Relaxed structures: Fm-3m CaO(100) on P4/mmm K2PtCl4(001)

4 cells of CaO(100) on 1 of K2PtCl4(001), with [01-1] along [100]; the film is strained by +2.9% and +2.9% in the plane and −1.1% along its normal. The learned potential PET-MAD placed the film on the substrate, for up to three pairs of terminations. DFT then relaxed up to 6 Å on each side of the interface, with the rest of the substrate held and the rest of the film rigid, and the same atoms of each slab alone.

The interface (32 Ca, 20 Cl, 10 K, 32 O and 5 Pt atoms), relaxed in r2SCAN+rVV10:
99
Lattice="6.9727 0 0 0 6.9727 0 0 0 51.84" pbc="T T F"
K 0.008 3.487 6.791
Cl 1.641 1.631 8.53
Cl 5.329 1.626 8.509
Cl 1.64 5.339 8.535
Cl 5.329 5.336 8.52
Pt 6.971 6.97 8.553
K 3.49 0 10.502
K 6.97 3.489 10.597
Pt 0 0 12.582
Cl 1.636 1.636 12.582
Cl 5.336 1.636 12.582
Cl 1.636 5.336 12.582
Cl 5.336 5.336 12.582
K 3.486 0 14.606
K 0 3.486 14.606
Pt 0 0 16.631
Cl 1.636 1.636 16.631
Cl 5.336 1.636 16.631
Cl 1.636 5.336 16.631
Cl 5.336 5.336 16.631
K 3.486 0 18.655
K 0 3.486 18.655
Pt 0 0 20.679
Cl 1.636 1.636 20.679
Cl 5.336 1.636 20.679
Cl 1.636 5.336 20.679
Cl 5.336 5.336 20.679
K 3.384 0 22.603
K 0.092 3.495 22.836
Cl 5.162 1.7 24.468
Cl 5.165 5.29 24.477
Pt 6.701 0.011 24.865
Cl 1.25 1.707 25.28
Cl 1.254 5.292 25.28
K 3.467 0.016 26.124
Ca 1.241 1.781 28.534
Ca 1.241 5.218 28.534
O 3.014 0.013 28.583
O 6.462 0.014 28.624
Ca 4.801 1.804 28.64
O 3.03 3.499 28.618
Ca 4.802 5.196 28.64
O 6.497 3.5 28.663
Ca 3.004 0.013 30.901
Ca 6.513 0.013 30.918
O 1.272 1.754 30.903
O 4.759 1.76 30.922
Ca 3.001 3.5 30.916
Ca 6.521 3.5 30.944
O 1.272 5.245 30.903
O 4.759 5.239 30.922
O 3.016 0.013 33.278
O 6.502 0.013 33.278
Ca 1.272 1.757 33.278
Ca 4.759 1.757 33.278
O 3.016 3.5 33.278
O 6.502 3.5 33.278
Ca 1.272 5.243 33.278
Ca 4.759 5.243 33.278
Ca 3.016 0.013 35.648
Ca 6.502 0.013 35.648
O 1.272 1.757 35.648
O 4.759 1.757 35.648
Ca 3.016 3.5 35.648
Ca 6.502 3.5 35.648
O 1.272 5.243 35.648
O 4.759 5.243 35.648
O 3.016 0.013 38.018
O 6.502 0.013 38.018
Ca 1.272 1.757 38.018
Ca 4.759 1.757 38.018
O 3.016 3.5 38.018
O 6.502 3.5 38.018
Ca 1.272 5.243 38.018
Ca 4.759 5.243 38.018
Ca 3.016 0.013 40.388
Ca 6.502 0.013 40.388
O 1.272 1.757 40.388
O 4.759 1.757 40.388
Ca 3.016 3.5 40.388
Ca 6.502 3.5 40.388
O 1.272 5.243 40.388
O 4.759 5.243 40.388
O 3.013 0.013 42.746
O 6.499 0.013 42.746
O 3.013 3.499 42.746
O 6.499 3.499 42.746
Ca 1.274 1.757 42.752
Ca 4.761 1.757 42.752
Ca 1.274 5.243 42.752
Ca 4.761 5.243 42.752
Ca 3.016 0.011 45.077
Ca 6.502 0.011 45.077
O 1.271 1.753 45.054
O 4.757 1.753 45.054
Ca 3.016 3.497 45.077
Ca 6.502 3.497 45.077
O 1.271 5.239 45.054
O 4.757 5.239 45.054

The strained slab of Fm-3m CaO(100) alone (32 Ca and 32 O atoms), relaxed in r2SCAN+rVV10:
64
Lattice="6.9727 0 0 0 6.9727 0 0 0 30.24" pbc="T T F"
O 3.006 0.014 6.902
O 6.493 0.014 6.902
Ca 1.264 1.757 6.885
Ca 4.751 1.757 6.885
O 3.006 3.5 6.902
O 6.493 3.5 6.902
Ca 1.264 5.243 6.885
Ca 4.751 5.243 6.885
Ca 3.007 0.014 9.208
Ca 6.494 0.014 9.208
O 1.264 1.758 9.198
O 4.75 1.758 9.198
Ca 3.007 3.5 9.208
Ca 6.494 3.5 9.208
O 1.264 5.244 9.198
O 4.75 5.244 9.198
O 3.007 0.015 11.566
O 6.494 0.015 11.566
Ca 1.264 1.758 11.566
Ca 4.75 1.758 11.566
O 3.007 3.501 11.566
O 6.494 3.501 11.566
Ca 1.264 5.244 11.566
Ca 4.75 5.244 11.566
Ca 3.007 0.015 13.936
Ca 6.494 0.015 13.936
O 1.264 1.758 13.936
O 4.75 1.758 13.936
Ca 3.007 3.501 13.936
Ca 6.494 3.501 13.936
O 1.264 5.244 13.936
O 4.75 5.244 13.936
O 3.007 0.015 16.306
O 6.494 0.015 16.306
Ca 1.264 1.758 16.306
Ca 4.75 1.758 16.306
O 3.007 3.501 16.306
O 6.494 3.501 16.306
Ca 1.264 5.244 16.306
Ca 4.75 5.244 16.306
Ca 3.007 0.015 18.676
Ca 6.494 0.015 18.676
O 1.264 1.758 18.676
O 4.75 1.758 18.676
Ca 3.007 3.501 18.676
Ca 6.494 3.501 18.676
O 1.264 5.244 18.676
O 4.75 5.244 18.676
O 3.005 0.014 21.034
O 6.491 0.014 21.034
Ca 1.266 1.758 21.04
Ca 4.752 1.758 21.04
O 3.005 3.5 21.034
O 6.491 3.5 21.034
Ca 1.266 5.244 21.04
Ca 4.752 5.244 21.04
O 1.263 1.754 23.342
O 4.749 1.754 23.342
O 1.263 5.241 23.342
O 4.749 5.241 23.342
Ca 3.008 0.012 23.365
Ca 6.494 0.012 23.365
Ca 3.008 3.499 23.365
Ca 6.494 3.499 23.365
